Relaxed structures from a DFT study of a free-standing 0.46 nm diameter [111] nanowire of Al3Sc (Pm-3m); 7 atoms per repeat

They can include metastable forms, forms that only their symmetry keeps from distorting, and reference structures, such as a clean host or a free molecule. Many lattices were held, and may come from another functional.

A wire (5 Al and 2 Sc atoms), relaxed in PBEsol:
7
Lattice="7.0782 0 0 0 14.3 0 0 -7.15 12.3842" pbc="T F F"
Al 2.608 3.626 4.33
Sc 6.881 3.654 4.602
Al 1.568 1.995 6.117
Al 1.612 5.127 6.249
Al 4.227 3.63 6.363
Al 6.783 3.545 7.347
Sc 2.307 3.448 8.336

A wire (5 Al and 2 Sc atoms), relaxed in PBEsol:
7
Lattice="7.0782 0 0 0 14.3 0 0 -7.15 12.3842" pbc="T F F"
Sc 7.007 4.463 4.655
Al 2.222 2.852 4.857
Al 0.137 2.058 6.233
Al 4.719 3.575 6.192
Al 2.222 5.093 6.151
Al 0.137 4.298 7.527
Sc 2.43 2.687 7.729

A wire (5 Al and 2 Sc atoms, net moment 0.3 μB), relaxed in r2SCAN:
7
Lattice="7.0782 0 0 0 14.3 0 0 -7.15 12.3842" pbc="T F F"
Al 2.623 3.633 4.35
Sc 6.882 3.653 4.573
Al 1.569 1.999 6.118
Al 1.6 5.131 6.251
Al 4.228 3.613 6.368
Al 6.782 3.54 7.331
Sc 2.302 3.457 8.353
